Relaxed surfaces of Li6TlSbO6 (R-3m)

Miller indices refer to the conventional cell with roughly a = 8.4 Å, c = 7.3 Å. A slab's termination, or an adsorbate's site, needn't be the most stable one. Unless it was free, the lattice is the bulk crystal's, which may come from another functional.

A (10-11) slab (36 Li, 36 O, 6 Sb and 6 Tl atoms), relaxed in r2SCAN:
84
Lattice="6.778 0 0 0 8.2791 0 0 0 29.6503" pbc="T T F"
Tl 5.528 0 6.715
Li 1.709 1.595 8.104
Li 1.709 6.684 8.104
Li 5.037 2.641 8.177
Li 5.037 5.638 8.177
O 6.54 1.438 8.3
O 6.54 6.841 8.3
O 3.2 2.636 8.422
O 3.2 5.643 8.422
O 1.918 0 9.244
O 5.346 4.14 9.325
Li 3.374 1.24 9.733
Li 0.052 2.905 9.652
Sb 3.325 4.14 9.715
Li 0.052 5.375 9.652
Li 3.374 7.04 9.733
Sb 6.776 0 9.774
O 4.81 0 10.154
O 1.391 4.14 10.195
O 0.167 1.5 11.069
O 3.578 2.699 11.139
O 3.578 5.58 11.139
O 0.167 6.78 11.069
Li 5.018 1.435 11.473
Li 1.635 2.72 11.521
Li 1.635 5.559 11.521
Li 5.018 6.844 11.473
Tl 5.779 4.14 12.067
Tl 2.684 0 12.465
Li 0.081 1.437 13.042
Li 0.081 6.842 13.042
Li 3.455 2.715 13.099
Li 3.455 5.564 13.099
O 4.913 1.445 13.427
O 4.913 6.834 13.427
O 1.542 2.66 13.473
O 1.542 5.62 13.473
O 0.304 0 14.369
O 3.693 4.14 14.436
Sb 5.137 0 14.831
Li 5.164 2.857 14.773
Sb 1.695 4.14 14.819
Li 5.164 5.422 14.773
Li 1.668 1.282 14.878
Li 1.668 6.997 14.878
O 3.139 0 15.214
O 6.528 4.14 15.281
O 5.291 1.48 16.178
O 1.919 2.694 16.223
O 1.919 5.585 16.223
O 5.291 6.799 16.178
Li 3.377 1.424 16.552
Li 6.751 2.703 16.608
Li 6.751 5.576 16.608
Li 3.377 6.855 16.552
Tl 4.148 4.14 17.185
Tl 1.053 0 17.584
Li 5.197 1.419 18.129
Li 5.197 6.86 18.129
Li 1.814 2.705 18.178
Li 1.814 5.575 18.178
O 3.254 1.441 18.511
O 3.254 6.838 18.511
O 6.665 2.64 18.581
O 6.665 5.639 18.581
O 5.442 0 19.455
O 2.023 4.14 19.497
Sb 3.507 0 19.935
Li 3.459 2.9 19.918
Sb 0.056 4.14 19.876
Li 3.459 5.379 19.918
Li 0.002 1.235 19.998
Li 0.002 7.044 19.998
O 1.486 0 20.325
O 4.915 4.14 20.407
O 3.632 1.503 21.228
O 3.632 6.776 21.228
O 0.292 2.701 21.351
O 0.292 5.578 21.351
Li 1.795 1.499 21.473
Li 5.123 2.544 21.547
Li 5.123 5.735 21.547
Li 1.795 6.78 21.473
Tl 1.304 4.14 22.936

A (02-21) slab (24 Li, 24 O, 4 Sb and 4 Tl atoms), relaxed in r2SCAN with the first 21 atoms held:
56
Lattice="6.778 0 0 -1.7216 6.5557 0 0 0 26.8411" pbc="T T F"
O 3.575 0.623 11.75
O 5.362 2.94 11.75
Li 1.646 0.354 12.015
Sb 3.389 2.614 12.015
Li 5.132 4.874 12.015
O 1.416 2.288 12.28
O 3.203 4.605 12.28
Li 0 3.425 13.011
Li 1.743 5.686 13.011
O -0.186 5.371 13.221
Tl 5.944 0.643 13.62
O 3.575 2.47 14.018
Li 1.646 2.156 14.228
Li 3.389 4.416 14.228
O 0.186 3.237 14.96
O 1.973 5.553 14.96
Li 3.465 0.932 15.225
Li 5.035 2.968 15.225
Sb 0 5.228 15.225
O 1.535 0.663 15.49
O 4.805 4.902 15.49
Tl 2.952 2.951 6.046
O 1.737 3.888 7.573
Li -0.127 3.574 7.867
Li 1.568 5.771 7.867
O 1.888 0.355 8.41
O 5.193 4.64 8.41
Li 1.722 2.274 8.75
Li 3.294 4.312 8.75
Sb -1.688 6.53 8.947
O -0.21 1.956 8.985
O 3.111 6.262 8.985
Li 3.411 0.854 9.745
Li 5.097 3.04 9.745
O 3.172 2.781 9.987
Tl 1.001 4.456 10.615
O -1.551 6.424 10.854
Li -0.045 1.809 11.101
Li 3.295 6.14 11.101
O 5.063 1.323 16.237
Li 0.198 1.787 16.225
Li 3.378 5.91 16.225
Tl 2.469 3.324 17.13
O 0.212 5.065 17.207
Li 1.727 0.393 17.523
Li 5.115 4.786 17.523
Sb 5.117 1.281 18.189
O 0.299 1.553 18.229
O 3.63 5.872 18.229
O 3.246 0.948 18.656
O 4.964 3.175 18.656
Li 0.118 3.531 18.676
Li 1.671 5.544 18.676
O 1.848 3.802 19.345
Li 1.859 1.982 19.49
Li 3.612 4.254 19.49

A (12-32) slab (30 Li, 30 O, 5 Sb and 5 Tl atoms), relaxed in r2SCAN:
70
Lattice="6.778 0 0 -1.6674 9.7152 0 0 0 24.5575" pbc="T T F"
Li 3.471 4.215 7.155
Li 5.064 7.196 7.201
O 1.612 4.253 7.564
O 3.632 6.014 7.592
Li -0.013 3.271 7.806
Tl 2.987 1.529 7.92
O 5.075 8.873 7.894
Li 3.324 9.174 7.916
O 4.837 3.253 8.127
Sb 1.766 6.127 8.187
O -0.202 6.331 8.235
O 1.87 8.07 8.316
Li -0.029 8.371 8.471
Li 5.083 5.139 8.602
Li 0.054 0.553 9.115
Li 1.705 3.688 9.462
O 4.811 0.734 9.567
O 0.267 2.446 9.614
O 1.846 5.575 10.038
Tl 4.476 7.726 9.972
Li 1.757 9.087 10.018
Sb 5.109 2.681 10.072
Li -0.078 5.899 10.263
O -0.156 9.336 10.32
O 3.118 2.847 10.409
O 5.286 4.626 10.516
Li 1.652 1.52 10.725
Li 3.391 4.822 10.911
Li 5.071 0.214 11.624
Li 1.842 6.738 11.58
O -0.09 6.866 11.927
O 2.016 8.636 11.907
O 5.308 2.128 11.966
Li 5.178 5.711 12.231
Li 3.376 2.269 12.327
Tl 0.888 3.99 12.279
Sb 0.054 8.847 12.279
O 1.866 1.113 12.63
O 3.245 5.852 12.591
O 4.87 9.059 12.651
Li 3.482 7.765 12.933
Li -0.066 1.242 12.978
Li 5.163 3.158 13.647
Li 0.124 6.46 13.832
O 3.268 3.354 14.042
O 5.436 5.132 14.149
O 0.265 8.359 14.237
Li 1.854 2.081 14.295
O -0.07 2.404 14.52
Sb 3.444 5.298 14.485
Li 5.13 8.608 14.54
Tl 4.078 0.254 14.585
O 1.509 5.534 14.944
O 3.743 7.245 14.991
Li 0.071 4.291 15.096
Li 1.721 7.426 15.443
Li 3.471 2.841 15.955
Li 0.137 9.324 16.086
O 5.017 9.625 16.242
O 1.978 1.648 16.323
Sb 0.01 1.852 16.371
O 3.716 4.726 16.431
Tl 5.567 6.451 16.637
Li 3.562 8.521 16.642
O 1.811 8.822 16.663
Li 1.789 4.709 16.752
O 4.922 1.965 16.965
O 0.163 3.726 16.993
Li 3.49 0.784 17.357
Li 5.083 3.765 17.403
